Relaxed surfaces of CaNi2Ge2 (I4/mmm)

Miller indices refer to the conventional cell with roughly a = 4.1 Å, c = 9.7 Å. A slab's termination, or an adsorbate's site, needn't be the most stable one. Unless it was free, the lattice is the bulk crystal's, which may come from another functional.

A (001) slab (2 Ca, 4 Ge and 4 Ni atoms), relaxed in RPBE with the first 5 atoms held:
10
Lattice="4.1458 0 0 0 4.1458 0 0 0 23.7916" pbc="T T F"
Ca 0 0 6.525
Ge 2.073 2.073 7.483
Ni 2.073 0 8.788
Ni 0 2.073 8.788
Ge 0 0 9.976
Ca 2.073 2.073 11.286
Ge 0 0 12.676
Ni 2.073 0 13.835
Ni 0 2.073 13.835
Ge 2.073 2.073 14.959

A (001) slab with Cl added as an adsorbate (8 Ca, 1 Cl, 16 Ge and 16 Ni atoms), relaxed in RPBE with the first 20 atoms held:
41
Lattice="8.2916 0 0 0 8.2916 0 0 0 23.7916" pbc="T T F"
Ge 2.073 2.073 6.345
Ge 6.219 2.073 6.345
Ge 2.073 6.219 6.345
Ge 6.219 6.219 6.345
Ni 2.073 0 7.468
Ni 6.219 0 7.468
Ni 0 2.073 7.468
Ni 4.146 2.073 7.468
Ni 2.073 4.146 7.468
Ni 6.219 4.146 7.468
Ni 0 6.219 7.468
Ni 4.146 6.219 7.468
Ge 0 0 8.638
Ge 4.146 0 8.638
Ge 0 4.146 8.638
Ge 4.146 4.146 8.638
Ca 2.073 2.073 9.976
Ca 6.219 2.073 9.976
Ca 2.073 6.219 9.976
Ca 6.219 6.219 9.976
Ge 4.16 4.16 11.349
Ge 8.278 4.16 11.349
Ge 4.16 8.278 11.349
Ge 8.278 8.278 11.349
Ni 4.403 2.073 12.455
Ni 8.035 2.073 12.455
Ni 2.073 4.403 12.455
Ni 2.073 8.035 12.455
Ni 6.219 4.187 12.612
Ni 4.187 6.219 12.612
Ni 8.25 6.219 12.612
Ni 6.219 8.25 12.612
Ge 2.073 2.073 13.107
Ge 6.219 2.073 14.032
Ge 2.073 6.219 14.032
Ge 6.219 6.219 13.957
Ca 0.117 0.117 14.802
Ca 4.029 0.117 14.802
Ca 0.117 4.029 14.802
Ca 4.029 4.029 14.802
Cl 2.073 2.073 16.436

A (001) slab with Cl added as an adsorbate (8 Ca, 1 Cl, 16 Ge and 16 Ni atoms), relaxed in RPBE with the first 20 atoms held:
41
Lattice="8.2916 0 0 0 8.2916 0 0 0 23.7916" pbc="T T F"
Ge 2.073 2.073 6.345
Ge 6.219 2.073 6.345
Ge 2.073 6.219 6.345
Ge 6.219 6.219 6.345
Ni 2.073 0 7.468
Ni 6.219 0 7.468
Ni 0 2.073 7.468
Ni 4.146 2.073 7.468
Ni 2.073 4.146 7.468
Ni 6.219 4.146 7.468
Ni 0 6.219 7.468
Ni 4.146 6.219 7.468
Ge 0 0 8.638
Ge 4.146 0 8.638
Ge 0 4.146 8.638
Ge 4.146 4.146 8.638
Ca 2.073 2.073 9.976
Ca 6.219 2.073 9.976
Ca 2.073 6.219 9.976
Ca 6.219 6.219 9.976
Ge 0 4.168 11.313
Ge 4.146 4.185 11.312
Ge 0 8.266 11.312
Ge 4.146 8.256 11.314
Ni 0 2.071 12.425
Ni 4.146 2.076 12.381
Ni 2.062 4.256 12.507
Ni 6.229 4.256 12.507
Ni 2.062 8.181 12.507
Ni 6.23 8.181 12.507
Ni 0 6.217 12.567
Ni 4.146 6.221 12.562
Ge 2.092 2.073 13.555
Ge 6.2 2.073 13.555
Ge 2.044 6.219 13.938
Ge 6.248 6.219 13.938
Ca 4.146 4.153 14.683
Ca 4.146 8.288 14.684
Ca 0 0.123 14.871
Ca 0 4.018 14.87
Cl 0 2.072 16.859

A (001) slab (8 Ca, 16 Ge and 16 Ni atoms), relaxed in RPBE with the first 20 atoms held:
40
Lattice="8.2916 0 0 0 8.2916 0 0 0 23.7916" pbc="T T F"
Ge 2.073 2.073 6.345
Ge 6.219 2.073 6.345
Ge 2.073 6.219 6.345
Ge 6.219 6.219 6.345
Ni 2.073 0 7.468
Ni 6.219 0 7.468
Ni 0 2.073 7.468
Ni 4.146 2.073 7.468
Ni 2.073 4.146 7.468
Ni 6.219 4.146 7.468
Ni 0 6.219 7.468
Ni 4.146 6.219 7.468
Ge 0 0 8.638
Ge 4.146 0 8.638
Ge 0 4.146 8.638
Ge 4.146 4.146 8.638
Ca 2.073 2.073 9.976
Ca 6.219 2.073 9.976
Ca 2.073 6.219 9.976
Ca 6.219 6.219 9.976
Ge 0 0 11.306
Ge 4.146 0 11.306
Ge 0 4.146 11.306
Ge 4.146 4.146 11.306
Ni 6.219 0 12.504
Ni 0 2.073 12.503
Ni 4.148 2.073 12.503
Ni 2.073 4.146 12.503
Ni 6.219 4.146 12.504
Ni 0 6.219 12.504
Ni 4.146 6.219 12.504
Ni 2.073 8.29 12.503
Ge 2.074 2.072 13.809
Ge 6.219 2.073 13.804
Ge 2.073 6.218 13.804
Ge 6.219 6.218 13.807
Ca 0.002 0 14.766
Ca 4.146 0 14.766
Ca 0.001 4.144 14.765
Ca 4.145 4.144 14.766

A (001) slab with OH added as an adsorbate (8 Ca, 16 Ge, 1 H, 16 Ni and 1 O atoms), relaxed in RPBE with the first 20 atoms held:
42
Lattice="8.2916 0 0 0 8.2916 0 0 0 23.7916" pbc="T T F"
Ge 2.073 2.073 6.345
Ge 6.219 2.073 6.345
Ge 2.073 6.219 6.345
Ge 6.219 6.219 6.345
Ni 2.073 0 7.468
Ni 6.219 0 7.468
Ni 0 2.073 7.468
Ni 4.146 2.073 7.468
Ni 2.073 4.146 7.468
Ni 6.219 4.146 7.468
Ni 0 6.219 7.468
Ni 4.146 6.219 7.468
Ge 0 0 8.638
Ge 4.146 0 8.638
Ge 0 4.146 8.638
Ge 4.146 4.146 8.638
Ca 2.073 2.073 9.976
Ca 6.219 2.073 9.976
Ca 2.073 6.219 9.976
Ca 6.219 6.219 9.976
Ge 0.001 4.174 11.317
Ge 4.146 4.194 11.319
Ge 4.146 8.243 11.319
Ge 0.001 8.263 11.317
Ni 0.01 2.073 12.417
Ni 4.114 2.073 12.351
Ni 2.059 4.263 12.52
Ni 6.235 4.283 12.512
Ni 2.059 8.175 12.52
Ni 6.235 8.154 12.512
Ni 0.004 6.219 12.584
Ni 4.146 6.219 12.589
Ge 6.179 2.073 13.483
Ge 2.098 2.073 13.559
Ge 2.027 6.219 13.97
Ge 6.266 6.219 13.979
Ca 4.146 4.151 14.688
Ca 4.146 8.286 14.688
Ca 8.281 0.22 14.933
Ca 8.281 3.925 14.933
O 8.225 2.073 16.332
H 8.267 2.073 17.299

A (001) slab with OH added as an adsorbate (8 Ca, 16 Ge, 1 H, 16 Ni and 1 O atoms), relaxed in RPBE with the first 20 atoms held:
42
Lattice="8.2916 0 0 0 8.2916 0 0 0 23.7916" pbc="T T F"
Ge 2.073 2.073 6.345
Ge 6.219 2.073 6.345
Ge 2.073 6.219 6.345
Ge 6.219 6.219 6.345
Ni 2.073 0 7.468
Ni 6.219 0 7.468
Ni 0 2.073 7.468
Ni 4.146 2.073 7.468
Ni 2.073 4.146 7.468
Ni 6.219 4.146 7.468
Ni 0 6.219 7.468
Ni 4.146 6.219 7.468
Ge 0 0 8.638
Ge 4.146 0 8.638
Ge 0 4.146 8.638
Ge 4.146 4.146 8.638
Ca 2.073 2.073 9.976
Ca 6.219 2.073 9.976
Ca 2.073 6.219 9.976
Ca 6.219 6.219 9.976
Ge 4.181 4.181 11.343
Ge 8.261 8.261 11.343
Ge 4.14 0.004 11.355
Ge 0.004 4.14 11.355
Ni 4.406 2.092 12.449
Ni 2.092 4.406 12.449
Ni 8.044 2.044 12.462
Ni 2.044 8.044 12.462
Ni 6.245 4.186 12.608
Ni 4.186 6.245 12.608
Ni 8.259 6.204 12.611
Ni 6.204 8.259 12.611
Ge 2.093 2.093 13.108
Ge 6.239 6.239 13.943
Ge 6.206 2.055 14.03
Ge 2.055 6.206 14.03
Ca 4.12 4.12 14.728
Ca 3.941 0.146 14.812
Ca 0.146 3.941 14.812
Ca 0.169 0.169 14.902
O 1.583 1.583 16.094
H 1.602 1.602 17.066
